Relaxed structures from a DFT study of an O vacancy near the interface of amorphous HfO2 on monolayer WS2

They can include metastable forms and reference structures, such as a clean host or a free molecule. Learned potentials proposed many of the starting structures, and made any amorphous part.

A reaction's end (H9Hf46O95S32W16, charge +1), relaxed in r2SCAN+rVV10:
198
Lattice="12.6808 0 0 0 10.9819 0 0 0 19.6542" pbc="T T T"
S 1.391 1.379 1.525
S 4.541 1.384 1.529
S 7.71 1.38 1.497
S 10.908 1.384 1.525
S 6.124 4.119 1.51
S 9.321 4.107 1.507
S 12.497 4.112 1.516
S 1.397 6.865 1.513
S 4.53 6.884 1.546
S 7.713 6.865 1.49
S 10.906 6.853 1.478
S 2.981 9.629 1.517
S 6.13 9.625 1.528
S 9.317 9.634 1.504
S 12.505 9.621 1.483
S 2.966 4.119 1.551
W 9.307 5.953 3.046
W 10.916 8.69 3.033
W 12.488 0.45 3.078
W 2.965 0.466 3.098
W 6.136 0.468 3.085
W 9.3 0.472 3.063
W 1.384 3.202 3.107
W 4.559 3.209 3.1
W 7.72 3.211 3.062
W 10.905 3.215 3.086
W 2.966 5.953 3.103
W 6.14 5.954 3.07
W 12.488 5.951 3.067
W 1.393 8.697 3.067
W 4.555 8.712 3.095
W 7.719 8.694 3.058
S 7.721 1.389 4.636
S 10.877 1.368 4.639
S 6.153 4.134 4.643
S 9.304 4.135 4.629
S 1.38 6.873 4.649
S 4.568 6.873 4.644
S 7.732 6.87 4.621
S 10.883 6.868 4.599
S 9.323 9.589 4.58
S 12.486 9.587 4.611
S 1.364 1.361 4.652
S 4.557 1.376 4.664
S 2.98 4.123 4.675
S 12.479 4.141 4.652
S 2.963 9.611 4.654
S 6.156 9.615 4.652
H 8.926 10.174 6.662
H 11.235 7.296 7.056
H 9.076 3.465 7.171
O 2.506 1.919 7.274
H 5.68 6.563 7.253
O 11.931 10.619 7.323
O 12.111 2.557 7.372
O 12.116 7.416 7.433
O 9.155 10.805 7.354
Hf 10.776 1.169 7.534
O 6.537 6.334 7.646
O 3.753 6.555 7.591
O 1.664 4.703 7.662
O 5.321 3.601 7.791
O 4.269 9.719 7.844
O 8.975 2.894 7.953
O 1.864 9.603 7.953
Hf 2.928 0.328 8.342
Hf 3.679 4.642 8.265
H 4.927 0.906 8.438
Hf 1.101 2.804 8.378
O 11.06 4.931 8.384
O 7.522 8.986 8.478
Hf 12.601 9.192 8.453
Hf 0.154 5.752 8.611
Hf 6.797 2.759 8.731
Hf 3.273 8.085 8.685
Hf 5.909 10.127 8.897
O 7.321 0.718 9.136
O 1.339 7.402 9.104
O 1.026 1.036 9.311
Hf 7.204 7.038 9.323
O 10.419 0.735 9.428
O 9.133 6.45 9.385
O 10.655 8.865 9.42
Hf 9.056 10.07 9.381
O 3.006 3.173 9.587
Hf 9.63 4.426 9.637
O 7.469 4.51 9.582
O 5.282 8.067 9.625
O 0.671 4.211 10.016
O 3.673 5.576 10.102
O 3.128 0.079 10.328
O 12.148 6.531 10.437
O 0.454 9.623 10.379
O 5.917 2.608 10.505
O 11.099 3.209 10.629
O 3.052 8.217 10.84
O 8.394 8.532 10.839
O 5.763 10.557 10.809
O 8.494 2.65 10.904
Hf 10.184 7.372 10.959
Hf 1.121 0.476 11.234
O 6.512 6.254 11.158
Hf 0.889 7.849 11.225
Hf 10.256 1.571 11.308
O 8.773 10.954 11.26
Hf 7.012 1.098 11.432
Hf 2.801 4.021 11.401
O 10.217 5.361 11.414
Hf 4.589 6.866 11.408
Hf 6.786 4.202 11.603
Hf 12.155 4.695 11.694
Hf 4.003 10.131 11.888
O 1.476 5.551 11.973
O 1.752 2.287 12.091
O 11.612 8.247 12.137
O 11.984 0.742 12.182
O 4.805 4.428 12.23
O 5.25 8.577 12.494
O 2.056 10.249 12.539
Hf 8.196 9.314 12.76
O 4.542 0.624 13.023
O 6.8 2.49 13.024
O 8.169 4.696 13.046
O 9.238 7.416 12.996
O 1.457 7.913 13.099
O 7.127 10.931 13.203
O 9.75 1.727 13.274
O 3.718 6.605 13.26
O 12.29 3.588 13.386
O 9.905 9.856 13.492
O 2.736 4.054 13.651
O 12.155 6.158 13.675
Hf 1.748 6.099 14.048
Hf 11.126 0.387 14.147
Hf 11.014 7.967 14.069
Hf 1.312 2.605 14.165
O 5.99 5.993 14.219
Hf 8.501 3.043 14.305
Hf 8.032 6.313 14.414
Hf 5.039 7.823 14.383
O 7.182 8.349 14.425
Hf 1.566 9.47 14.435
Hf 5.853 0.904 14.47
Hf 4.584 4.524 14.469
O 12.204 9.622 14.555
O 1.7 0.563 14.696
O 3.525 9.116 14.867
O 4.748 2.539 15.121
O 9.973 6.2 15.148
Hf 11.531 4.799 15.211
O 0.905 4.573 15.348
O 12.413 1.775 15.355
O 1.327 7.55 15.435
O 7.48 1.815 15.539
O 10.155 3.286 15.468
O 7.787 4.556 15.524
O 3.354 5.778 15.548
O 5.677 10.284 15.652
O 10.139 0.565 15.817
O 9.907 8.735 15.884
O 2.245 2.623 16.126
O 5.218 7.809 16.413
O 11.954 6.55 16.466
O 7.83 6.951 16.492
O 5.264 4.523 16.613
Hf 7.061 8.913 16.636
Hf 1.261 0.744 16.743
O 1.609 9.691 16.683
Hf 3.862 9.525 16.886
Hf 11.197 2.104 17.056
Hf 4.212 2.493 17.103
Hf 10.135 7.136 17.129
O 11.797 4.096 17.186
O 8.05 10.556 17.159
O 3.323 0.554 17.31
Hf 1.203 4.006 17.321
Hf 7.178 5.091 17.349
Hf 0.79 7.742 17.303
O 12.038 0.144 17.416
Hf 10.226 10.205 17.369
Hf 7.724 1.583 17.512
Hf 3.775 6 17.497
O 3.034 7.929 17.842
O 5.778 1.582 17.913
O 1.595 5.937 17.904
O 0.526 2.231 18.033
O 11.556 8.488 17.964
O 3.228 4.009 18.085
O 9.719 1.291 18.209
O 7.808 3.458 18.159
O 9.144 5.681 18.247
O 5.619 9.504 18.159
O 8.891 8.536 18.257
O 5.657 6.09 18.544
H 5.795 10.393 18.509
H 9.524 4.899 18.666
H 5.822 6.858 19.104
H 8.775 8.384 19.201

A reaction's end (H9Hf46O95S32W16, charge +1), relaxed in r2SCAN+rVV10:
198
Lattice="12.6808 0 0 0 10.9819 0 0 0 19.6542" pbc="T T T"
S 1.403 1.373 1.548
S 4.568 1.38 1.546
S 7.712 1.377 1.499
S 6.148 4.109 1.533
S 9.337 4.102 1.533
S 12.509 4.104 1.537
S 10.917 6.846 1.494
S 1.416 6.86 1.525
S 7.735 6.875 1.513
S 3.001 9.628 1.534
S 6.154 9.637 1.548
S 9.334 9.642 1.528
S 12.524 9.614 1.498
S 10.912 1.379 1.556
S 2.988 4.112 1.57
S 4.553 6.891 1.566
W 10.941 8.682 3.048
W 12.498 0.435 3.097
W 2.988 0.465 3.115
W 6.161 0.477 3.118
W 9.28 0.492 3.093
W 1.402 3.201 3.127
W 4.579 3.199 3.122
W 7.739 3.186 3.091
W 10.919 3.212 3.114
W 2.985 5.949 3.117
W 12.503 5.948 3.082
W 6.165 5.953 3.085
W 9.32 5.953 3.072
W 1.411 8.69 3.08
W 4.58 8.722 3.114
W 7.732 8.702 3.084
S 7.745 6.872 4.648
S 10.9 6.865 4.617
S 9.342 9.591 4.601
S 12.508 9.574 4.627
S 1.378 1.354 4.666
S 4.577 1.373 4.697
S 7.716 1.391 4.704
S 10.889 1.364 4.674
S 3.002 4.126 4.694
S 6.175 4.131 4.662
S 9.323 4.132 4.661
S 12.498 4.141 4.672
S 1.4 6.87 4.662
S 4.593 6.873 4.654
S 2.978 9.608 4.673
S 6.173 9.621 4.691
H 8.972 10.198 6.64
H 11.36 7.274 6.891
H 9.083 3.382 7.143
O 2.625 1.942 7.281
H 5.508 6.593 7.332
O 11.992 10.622 7.329
H 4.726 2.605 7.378
O 12.183 2.569 7.426
O 12.165 7.398 7.415
O 9.215 10.768 7.382
Hf 10.845 1.167 7.536
O 3.547 6.723 7.493
O 5.244 3.378 7.686
O 1.734 4.784 7.7
O 5.973 5.967 7.913
O 4.262 9.786 7.92
O 9.024 2.852 7.96
O 1.843 9.597 7.968
Hf 3.763 4.866 8.245
Hf 2.879 0.307 8.336
Hf 1.213 2.864 8.356
O 11.072 4.929 8.417
O 7.546 8.841 8.441
Hf 12.575 9.169 8.465
Hf 0.156 5.769 8.626
Hf 6.909 2.57 8.732
Hf 3.224 8.138 8.744
Hf 5.981 10.039 8.864
O 7.405 0.626 9.182
O 1.296 7.437 9.166
O 1.077 1.1 9.307
Hf 7.123 6.9 9.322
O 10.454 0.681 9.431
O 9.078 6.415 9.381
O 10.666 8.809 9.419
Hf 9.074 10.016 9.374
O 3.106 3.314 9.527
O 7.415 4.491 9.523
Hf 9.617 4.404 9.63
O 5.284 8.062 9.611
O 0.724 4.205 10.045
O 3.626 5.739 10.048
O 3.146 0.116 10.315
O 5.933 2.533 10.447
O 0.444 9.659 10.381
O 12.123 6.513 10.451
O 11.101 3.204 10.624
O 8.484 2.617 10.797
O 8.385 8.514 10.838
O 5.769 10.538 10.766
O 3.05 8.262 10.897
Hf 10.153 7.342 10.963
Hf 1.125 0.498 11.228
O 6.512 6.251 11.156
Hf 10.266 1.55 11.282
Hf 0.84 7.869 11.253
O 8.791 10.922 11.271
Hf 7.014 1.044 11.448
Hf 2.735 4.057 11.352
O 10.189 5.336 11.412
Hf 4.578 6.884 11.448
Hf 6.746 4.166 11.562
Hf 12.14 4.694 11.696
Hf 4.006 10.138 11.863
O 1.456 5.604 11.97
O 1.756 2.324 12.064
O 4.771 4.484 12.141
O 11.582 8.252 12.126
O 11.991 0.759 12.177
O 5.266 8.591 12.489
O 2.066 10.291 12.539
Hf 8.204 9.303 12.763
O 4.584 0.632 12.984
O 6.794 2.487 12.979
O 8.121 4.692 13.009
O 9.234 7.407 12.995
O 1.436 7.945 13.111
O 9.73 1.733 13.238
O 7.136 10.921 13.22
O 3.705 6.638 13.287
O 12.286 3.596 13.38
O 9.906 9.853 13.5
O 2.728 4.085 13.628
O 12.137 6.168 13.666
Hf 11.116 0.404 14.141
Hf 1.733 6.122 14.054
Hf 11.005 7.979 14.083
Hf 1.313 2.629 14.162
O 5.969 6.018 14.198
Hf 8.487 3.05 14.283
Hf 8.016 6.31 14.403
Hf 5.048 7.867 14.398
O 7.187 8.348 14.431
Hf 1.562 9.499 14.439
Hf 5.845 0.9 14.477
Hf 4.564 4.555 14.47
O 12.199 9.644 14.545
O 1.703 0.59 14.69
O 3.513 9.13 14.873
O 4.736 2.55 15.092
O 9.956 6.203 15.146
Hf 11.516 4.809 15.207
O 12.406 1.79 15.344
O 0.892 4.587 15.339
O 10.142 3.292 15.44
O 1.311 7.571 15.438
O 7.473 1.817 15.512
O 7.765 4.558 15.5
O 3.323 5.773 15.559
O 5.664 10.258 15.631
O 10.13 0.577 15.806
O 9.908 8.735 15.879
O 2.236 2.647 16.115
O 5.202 7.802 16.423
O 11.94 6.567 16.456
O 7.822 6.947 16.488
O 5.25 4.536 16.582
Hf 1.254 0.764 16.739
Hf 7.054 8.905 16.66
O 1.598 9.711 16.68
Hf 3.849 9.539 16.895
Hf 11.186 2.112 17.049
Hf 4.202 2.516 17.083
Hf 10.123 7.142 17.135
O 8.044 10.559 17.121
O 11.781 4.107 17.172
O 3.315 0.572 17.293
Hf 1.192 4.025 17.318
Hf 7.174 5.091 17.342
Hf 0.777 7.759 17.308
O 12.031 0.156 17.399
Hf 10.22 10.214 17.366
Hf 7.718 1.581 17.496
Hf 3.764 6.017 17.504
O 3.014 7.944 17.839
O 5.769 1.595 17.863
O 1.577 5.954 17.901
O 0.514 2.246 18.019
O 11.54 8.499 17.962
O 7.82 3.455 18.123
O 3.217 4.026 18.074
O 9.713 1.282 18.195
O 9.125 5.686 18.244
O 8.871 8.551 18.25
O 5.609 9.51 18.158
O 5.649 6.049 18.538
H 5.788 10.375 18.558
H 9.498 4.93 18.714
H 5.805 6.694 19.239
H 8.765 8.428 19.201

A reaction's end (H9Hf46O95S32W16, charge +1), relaxed in r2SCAN+rVV10:
198
Lattice="12.6808 0 0 0 10.9819 0 0 0 19.6542" pbc="T T T"
S 1.383 1.384 1.53
S 4.53 1.389 1.533
S 7.7 1.384 1.497
S 10.9 1.389 1.527
S 6.114 4.125 1.513
S 9.312 4.111 1.506
S 12.489 4.116 1.517
S 1.389 6.869 1.514
S 4.521 6.889 1.547
S 7.702 6.871 1.49
S 10.897 6.857 1.477
S 2.972 9.633 1.521
S 6.118 9.63 1.532
S 9.308 9.639 1.502
S 12.497 9.628 1.484
S 2.957 4.124 1.554
W 9.297 5.958 3.044
W 10.907 8.695 3.031
W 2.956 0.47 3.103
W 6.126 0.473 3.087
W 9.291 0.477 3.063
W 12.479 0.455 3.081
W 1.375 3.207 3.111
W 4.548 3.213 3.103
W 7.712 3.216 3.062
W 10.895 3.22 3.087
W 2.959 5.958 3.106
W 6.129 5.962 3.073
W 12.478 5.956 3.067
W 1.384 8.701 3.068
W 4.545 8.713 3.1
W 7.711 8.7 3.057
S 7.713 1.394 4.637
S 10.866 1.373 4.639
S 6.146 4.139 4.641
S 9.294 4.141 4.629
S 1.37 6.878 4.65
S 7.725 6.877 4.619
S 10.872 6.872 4.596
S 9.314 9.593 4.578
S 12.475 9.591 4.612
S 1.355 1.365 4.657
S 4.548 1.381 4.667
S 2.97 4.129 4.678
S 12.468 4.146 4.653
S 4.559 6.876 4.655
S 2.953 9.613 4.657
S 6.147 9.619 4.654
H 8.934 10.143 6.668
H 11.209 7.345 7.034
H 9.051 3.455 7.178
O 2.515 1.981 7.291
H 6.298 5.445 7.349
O 11.905 10.632 7.305
O 12.073 2.561 7.37
O 12.09 7.453 7.414
O 9.136 10.786 7.359
Hf 10.741 1.171 7.534
O 6.691 6.303 7.562
O 3.669 6.548 7.637
O 1.621 4.719 7.652
O 5.36 3.734 7.81
O 4.263 9.779 7.836
O 1.852 9.661 7.94
O 8.952 2.877 7.956
Hf 2.926 0.383 8.348
Hf 3.627 4.654 8.291
H 4.972 0.973 8.422
Hf 1.054 2.831 8.382
O 11.014 4.959 8.354
Hf 12.591 9.218 8.442
O 7.527 8.958 8.48
Hf 0.115 5.777 8.593
Hf 3.245 8.134 8.643
Hf 6.778 2.733 8.748
Hf 5.923 10.125 8.875
O 7.334 0.701 9.142
O 1.306 7.443 9.081
O 1.013 1.049 9.301
Hf 7.196 7.006 9.288
O 10.409 0.724 9.431
O 9.125 6.451 9.42
O 10.661 8.862 9.428
Hf 9.056 10.055 9.393
O 2.96 3.185 9.618
Hf 9.626 4.428 9.634
O 7.463 4.495 9.58
O 5.28 8.071 9.581
O 0.573 4.221 9.949
O 3.713 5.534 10.155
O 3.13 0.13 10.334
O 12.155 6.536 10.445
O 0.446 9.651 10.374
O 5.907 2.59 10.513
O 11.072 3.198 10.625
O 3.046 8.254 10.782
O 5.757 10.541 10.788
O 8.471 2.636 10.91
O 8.405 8.533 10.854
Hf 10.187 7.366 10.973
O 6.49 6.239 11.135
Hf 1.121 0.5 11.227
Hf 0.877 7.88 11.206
Hf 10.244 1.562 11.312
Hf 4.592 6.945 11.347
O 8.767 10.948 11.271
Hf 7 1.078 11.448
O 10.23 5.354 11.414
Hf 2.9 4 11.465
Hf 6.804 4.185 11.615
Hf 12.169 4.678 11.679
Hf 4.004 10.174 11.894
O 1.493 5.475 11.968
O 1.763 2.291 12.108
O 11.624 8.254 12.144
O 11.985 0.749 12.18
O 4.85 4.292 12.301
O 5.224 8.6 12.503
O 2.054 10.256 12.527
Hf 8.21 9.303 12.77
O 4.581 0.671 12.993
O 6.837 2.466 13.041
O 8.186 4.687 13.05
O 9.252 7.408 13.006
O 1.493 7.9 13.068
O 3.734 6.566 13.179
O 7.124 10.905 13.211
O 9.757 1.718 13.282
O 12.293 3.583 13.391
O 9.918 9.85 13.498
O 2.756 4.04 13.693
O 12.175 6.157 13.667
Hf 1.766 6.087 14.025
Hf 11.136 0.381 14.147
Hf 11.031 7.957 14.078
Hf 1.316 2.6 14.172
O 6.005 5.965 14.209
Hf 8.516 3.036 14.316
Hf 8.039 6.305 14.418
Hf 5.016 7.769 14.368
O 7.168 8.332 14.415
Hf 1.579 9.462 14.422
Hf 5.877 0.904 14.482
Hf 4.613 4.49 14.483
O 12.219 9.614 14.555
O 1.713 0.556 14.696
O 3.541 9.115 14.852
O 4.756 2.513 15.149
O 9.982 6.183 15.148
Hf 11.549 4.793 15.2
O 12.423 1.766 15.361
O 0.924 4.576 15.352
O 1.34 7.545 15.41
O 10.171 3.278 15.473
O 7.792 4.547 15.53
O 3.411 5.838 15.508
O 7.492 1.808 15.554
O 5.681 10.306 15.678
O 10.15 0.557 15.818
O 9.911 8.724 15.881
O 2.248 2.611 16.136
O 11.966 6.559 16.438
O 5.227 7.809 16.393
O 7.837 6.944 16.49
O 5.27 4.516 16.617
Hf 7.065 8.905 16.622
Hf 1.264 0.735 16.744
O 1.621 9.683 16.668
Hf 3.877 9.524 16.874
Hf 11.203 2.101 17.058
Hf 4.214 2.475 17.124
Hf 10.147 7.127 17.126
O 11.806 4.099 17.182
O 8.057 10.546 17.161
O 3.324 0.545 17.324
Hf 1.208 4 17.324
Hf 0.803 7.741 17.282
O 12.045 0.136 17.418
Hf 7.186 5.085 17.354
Hf 10.233 10.196 17.368
Hf 7.727 1.571 17.53
Hf 3.786 6.004 17.481
O 3.047 7.928 17.829
O 5.783 1.581 17.94
O 1.607 5.939 17.881
O 0.525 2.225 18.035
O 11.57 8.478 17.956
O 3.234 4.014 18.078
O 9.726 1.283 18.211
O 7.816 3.452 18.162
O 9.151 5.676 18.247
O 5.632 9.465 18.162
O 8.909 8.527 18.256
O 5.66 6.101 18.535
H 5.816 10.337 18.544
H 9.53 4.895 18.668
H 5.823 6.883 19.077
H 8.792 8.368 19.198

A reaction's end (H9Hf46O95S32W16, charge +1), relaxed in r2SCAN+rVV10:
198
Lattice="12.6808 0 0 0 10.9819 0 0 0 19.6542" pbc="T T T"
S 7.713 1.344 1.324
S 1.44 1.335 1.535
S 6.186 4.073 1.534
S 9.362 4.059 1.526
S 12.536 4.056 1.538
S 1.449 6.807 1.533
S 7.77 6.846 1.495
S 10.954 6.799 1.48
S 3.036 9.58 1.533
S 6.183 9.609 1.548
S 9.389 9.623 1.525
S 12.581 9.561 1.494
S 4.596 1.337 1.557
S 10.929 1.31 1.573
S 3.016 4.071 1.572
S 4.583 6.849 1.565
W 11.014 8.625 3.041
W 3 0.412 3.115
W 12.569 0.371 3.088
W 6.28 0.493 3.093
W 9.165 0.538 3.065
W 7.769 3.049 3.066
W 1.43 3.155 3.129
W 4.607 3.167 3.116
W 10.945 3.164 3.109
W 3.023 5.903 3.122
W 6.21 5.934 3.08
W 9.346 5.932 3.06
W 12.527 5.899 3.084
W 1.456 8.642 3.086
W 4.6 8.676 3.112
W 7.777 8.668 3.063
S 6.226 4.084 4.637
S 9.33 4.083 4.641
S 10.927 6.823 4.623
S 7.788 6.857 4.634
S 12.556 9.53 4.628
S 9.386 9.6 4.553
S 1.41 1.313 4.675
S 4.62 1.328 4.665
S 10.889 1.292 4.654
S 3.037 4.077 4.698
S 12.518 4.089 4.669
S 1.432 6.816 4.664
S 4.635 6.832 4.657
S 3.02 9.562 4.673
S 6.217 9.601 4.661
S 7.743 1.385 4.809
H 8.919 10.13 6.61
H 11.499 7.246 6.771
H 5.991 6.527 6.999
H 9.088 3.476 7.058
Hf 10.775 1.124 7.404
O 2.53 1.93 7.383
O 12.214 7.387 7.418
O 11.99 10.621 7.381
O 9.193 10.668 7.371
O 12.103 2.53 7.466
O 3.706 6.576 7.581
O 1.724 4.682 7.749
O 6.483 6.109 7.716
O 8.991 3.01 7.916
O 5.34 3.493 7.874
O 1.845 9.511 7.896
O 4.281 9.922 7.94
Hf 2.722 0.26 8.344
Hf 3.743 4.68 8.263
Hf 1.085 2.821 8.419
O 11.147 4.929 8.354
O 7.609 8.825 8.45
Hf 12.589 9.146 8.46
Hf 0.209 5.774 8.616
O 6.965 0.755 8.735
Hf 6.933 2.776 8.66
Hf 3.284 8.083 8.684
Hf 6.019 9.958 8.825
O 1.381 7.388 9.167
O 0.987 1.031 9.339
O 9.203 6.472 9.342
Hf 7.226 6.901 9.334
Hf 9.125 9.967 9.344
O 10.307 0.736 9.351
Hf 9.678 4.483 9.543
O 10.714 8.833 9.455
O 7.492 4.577 9.639
O 5.317 7.999 9.556
O 3.182 3.188 9.691
O 0.708 4.152 10.09
O 3.642 5.649 10.091
H 4.768 2.634 10.237
O 3.168 0.165 10.29
O 5.743 2.57 10.445
O 12.145 6.509 10.425
O 0.511 9.623 10.376
O 10.982 3.207 10.616
O 5.806 10.474 10.709
O 8.218 2.534 10.791
O 3.106 8.287 10.829
O 8.421 8.485 10.843
Hf 10.193 7.353 11.001
Hf 10.125 1.547 11.232
O 6.533 6.269 11.212
Hf 0.884 7.834 11.247
O 8.598 10.94 11.15
Hf 1.082 0.5 11.271
Hf 2.732 4.085 11.434
O 10.195 5.356 11.406
Hf 4.602 6.882 11.409
Hf 6.84 1.04 11.575
Hf 6.808 4.219 11.648
Hf 12.119 4.687 11.707
Hf 4.02 10.154 11.827
O 1.425 5.627 11.98
O 11.897 0.76 12.074
O 1.732 2.307 12.11
O 11.635 8.245 12.127
O 4.798 4.433 12.193
O 5.255 8.61 12.489
O 2.124 10.336 12.548
O 4.84 0.697 12.792
Hf 8.177 9.296 12.757
O 8.183 4.698 13.046
O 9.253 7.425 13.016
O 6.771 2.545 13.059
O 1.489 7.978 13.096
O 9.677 1.756 13.199
O 3.705 6.624 13.227
O 7.22 10.961 13.306
O 12.275 3.61 13.384
O 9.902 9.876 13.412
O 2.715 4.105 13.639
O 12.14 6.189 13.68
Hf 11.084 0.438 14.101
Hf 1.731 6.152 14.064
Hf 11.016 8.004 14.09
Hf 1.302 2.643 14.192
O 5.98 6 14.185
Hf 8.477 3.045 14.358
Hf 8.024 6.333 14.431
Hf 5.021 7.833 14.387
O 7.164 8.351 14.417
Hf 1.567 9.523 14.447
Hf 4.572 4.545 14.472
O 12.201 9.696 14.484
Hf 5.875 0.933 14.551
O 1.724 0.613 14.693
O 3.522 9.146 14.865
O 4.678 2.518 15.085
Hf 11.515 4.832 15.223
O 9.959 6.211 15.162
O 12.395 1.792 15.321
O 10.156 3.294 15.436
O 0.893 4.615 15.353
O 1.267 7.603 15.425
O 7.76 4.578 15.517
O 3.354 5.845 15.523
O 7.446 1.828 15.599
O 5.639 10.302 15.673
O 10.119 0.58 15.765
O 9.93 8.742 15.845
O 2.207 2.667 16.134
O 5.199 7.817 16.4
O 11.937 6.572 16.482
O 7.822 6.963 16.49
O 5.239 4.525 16.556
Hf 1.242 0.778 16.747
Hf 7.039 8.91 16.688
O 1.592 9.725 16.665
Hf 3.85 9.564 16.9
Hf 11.174 2.118 17.043
Hf 4.175 2.54 17.102
Hf 10.121 7.161 17.149
O 8.034 10.575 17.084
O 11.768 4.115 17.173
O 3.296 0.585 17.298
Hf 1.169 4.043 17.344
Hf 0.765 7.782 17.318
Hf 10.206 10.233 17.347
O 12.021 0.161 17.362
Hf 7.176 5.098 17.364
Hf 3.755 6.043 17.497
Hf 7.674 1.559 17.643
O 3.002 7.962 17.816
O 5.716 1.646 17.904
O 1.573 5.979 17.881
O 11.53 8.526 17.949
O 0.487 2.25 18.015
O 7.847 3.458 18.099
O 3.198 4.064 18.065
O 9.72 1.264 18.174
O 9.118 5.699 18.238
O 8.861 8.579 18.232
O 5.601 9.447 18.175
O 5.635 6.049 18.512
H 9.484 4.992 18.788
H 5.785 10.164 18.798
H 8.801 8.556 19.2
H 5.753 6.566 19.322

A reaction's end (H9Hf46O95S32W16, charge +1), relaxed in HSE06+D3(BJ):
198
Lattice="12.6808 0 0 0 10.9819 0 0 0 19.6542" pbc="T T T"
S 1.305 1.334 1.539
S 4.462 1.338 1.539
S 7.634 1.337 1.522
S 6.047 4.077 1.525
S 9.239 4.07 1.53
S 12.409 4.072 1.532
S 1.309 6.823 1.524
S 7.636 6.826 1.516
S 10.82 6.816 1.507
S 2.895 9.585 1.528
S 6.05 9.579 1.543
S 9.229 9.588 1.54
S 12.414 9.582 1.508
S 10.823 1.341 1.552
S 2.882 4.073 1.554
S 4.452 6.838 1.552
W 2.884 0.423 3.095
W 6.053 0.424 3.086
W 9.218 0.43 3.08
W 12.407 0.41 3.087
W 1.302 3.16 3.102
W 4.475 3.166 3.092
W 7.638 3.17 3.07
W 10.822 3.176 3.093
W 2.883 5.909 3.092
W 6.057 5.91 3.073
W 9.225 5.912 3.061
W 12.405 5.91 3.071
W 10.832 8.65 3.051
W 1.309 8.655 3.067
W 4.471 8.666 3.091
W 7.633 8.651 3.072
S 1.292 1.323 4.642
S 4.473 1.336 4.645
S 7.633 1.347 4.63
S 10.802 1.332 4.633
S 2.896 4.081 4.649
S 6.064 4.089 4.629
S 9.22 4.092 4.625
S 12.403 4.1 4.638
S 1.303 6.83 4.63
S 4.478 6.827 4.627
S 7.644 6.824 4.618
S 10.805 6.824 4.601
S 9.235 9.547 4.585
S 12.409 9.548 4.607
S 2.88 9.567 4.636
S 6.063 9.572 4.641
H 8.966 10.174 6.657
H 11.243 7.348 7.01
H 9.06 3.48 7.161
O 2.521 1.971 7.292
H 5.684 6.537 7.307
O 11.927 10.643 7.306
O 12.097 2.572 7.37
O 12.114 7.466 7.399
O 9.161 10.807 7.353
Hf 10.771 1.183 7.529
O 6.577 6.372 7.638
O 1.672 4.732 7.668
O 3.773 6.554 7.662
O 5.317 3.626 7.839
O 4.274 9.772 7.836
O 8.97 2.916 7.943
O 1.867 9.658 7.933
Hf 2.931 0.381 8.346
Hf 3.671 4.641 8.329
O 11.027 4.995 8.335
H 4.939 0.944 8.449
Hf 1.082 2.843 8.38
Hf 12.607 9.225 8.435
O 7.534 9.008 8.498
Hf 0.137 5.784 8.584
Hf 3.26 8.145 8.644
Hf 6.806 2.778 8.75
Hf 5.922 10.158 8.885
O 7.326 0.736 9.135
O 1.329 7.448 9.067
O 1.037 1.067 9.309
Hf 7.22 7.056 9.327
O 10.42 0.747 9.424
O 9.137 6.477 9.4
O 10.675 8.882 9.42
Hf 9.072 10.08 9.384
O 2.952 3.206 9.642
O 7.5 4.515 9.6
Hf 9.654 4.457 9.618
O 5.298 8.101 9.602
O 0.547 4.233 9.922
O 3.765 5.518 10.192
O 3.142 0.126 10.335
O 12.188 6.555 10.434
O 0.469 9.659 10.366
O 5.939 2.62 10.525
O 11.071 3.222 10.633
O 3.057 8.254 10.764
O 5.776 10.562 10.797
O 8.488 2.644 10.926
O 8.428 8.544 10.852
Hf 10.216 7.387 10.956
Hf 1.145 0.51 11.228
O 6.497 6.254 11.152
Hf 0.902 7.896 11.2
Hf 10.257 1.58 11.31
Hf 4.607 6.973 11.349
O 8.782 10.962 11.261
Hf 7.019 1.101 11.446
O 10.258 5.386 11.393
Hf 2.954 3.999 11.502
Hf 6.835 4.2 11.629
Hf 12.192 4.693 11.67
Hf 4.031 10.209 11.905
O 1.521 5.457 11.967
O 1.801 2.291 12.122
O 11.648 8.259 12.13
O 12.005 0.769 12.169
O 4.892 4.273 12.343
O 5.213 8.618 12.515
O 2.079 10.264 12.526
Hf 8.241 9.323 12.768
O 4.617 0.703 12.991
O 9.276 7.432 13.004
O 6.878 2.476 13.05
O 8.214 4.705 13.063
O 1.527 7.903 13.058
O 3.767 6.559 13.18
O 7.147 10.916 13.203
O 9.788 1.736 13.28
O 12.329 3.605 13.384
O 9.947 9.867 13.489
O 2.784 4.052 13.705
O 12.204 6.175 13.675
Hf 1.788 6.095 14.02
Hf 11.168 0.398 14.134
Hf 11.053 7.979 14.062
Hf 1.34 2.613 14.172
O 6.035 5.984 14.226
Hf 8.552 3.056 14.319
Hf 8.07 6.327 14.428
Hf 5.036 7.776 14.371
O 7.189 8.347 14.408
Hf 1.604 9.467 14.418
Hf 5.915 0.93 14.477
Hf 4.641 4.51 14.495
O 12.248 9.633 14.522
O 1.729 0.56 14.697
O 3.564 9.122 14.856
O 10.019 6.218 15.149
O 4.791 2.529 15.161
Hf 11.581 4.816 15.205
O 12.451 1.778 15.351
O 0.952 4.583 15.351
O 1.341 7.557 15.4
O 10.207 3.302 15.463
O 7.832 4.574 15.538
O 3.436 5.863 15.51
O 7.524 1.831 15.557
O 5.707 10.328 15.668
O 10.188 0.572 15.807
O 9.979 8.739 15.876
O 2.272 2.615 16.133
O 5.249 7.84 16.394
O 11.996 6.536 16.482
O 7.863 6.979 16.497
O 5.295 4.542 16.619
Hf 7.069 8.938 16.616
Hf 1.294 0.742 16.738
O 1.649 9.689 16.662
Hf 3.893 9.529 16.874
Hf 11.238 2.107 17.047
Hf 4.24 2.474 17.128
Hf 10.187 7.149 17.133
O 11.841 4.09 17.177
O 8.088 10.559 17.154
O 3.346 0.554 17.326
Hf 1.235 4.003 17.321
Hf 0.835 7.74 17.28
O 12.074 0.152 17.413
Hf 7.215 5.108 17.357
Hf 10.268 10.213 17.351
Hf 7.756 1.588 17.53
Hf 3.807 6.005 17.486
O 3.066 7.933 17.826
O 5.811 1.587 17.941
O 1.647 5.938 17.884
O 0.56 2.228 18.028
O 11.622 8.488 17.95
O 3.26 4.014 18.071
O 9.752 1.3 18.195
O 7.828 3.468 18.157
O 9.178 5.692 18.244
O 5.648 9.516 18.154
O 8.984 8.56 18.264
O 5.679 6.102 18.543
H 5.816 10.406 18.491
H 9.552 4.915 18.665
H 5.841 6.84 19.133
H 8.892 8.47 19.214
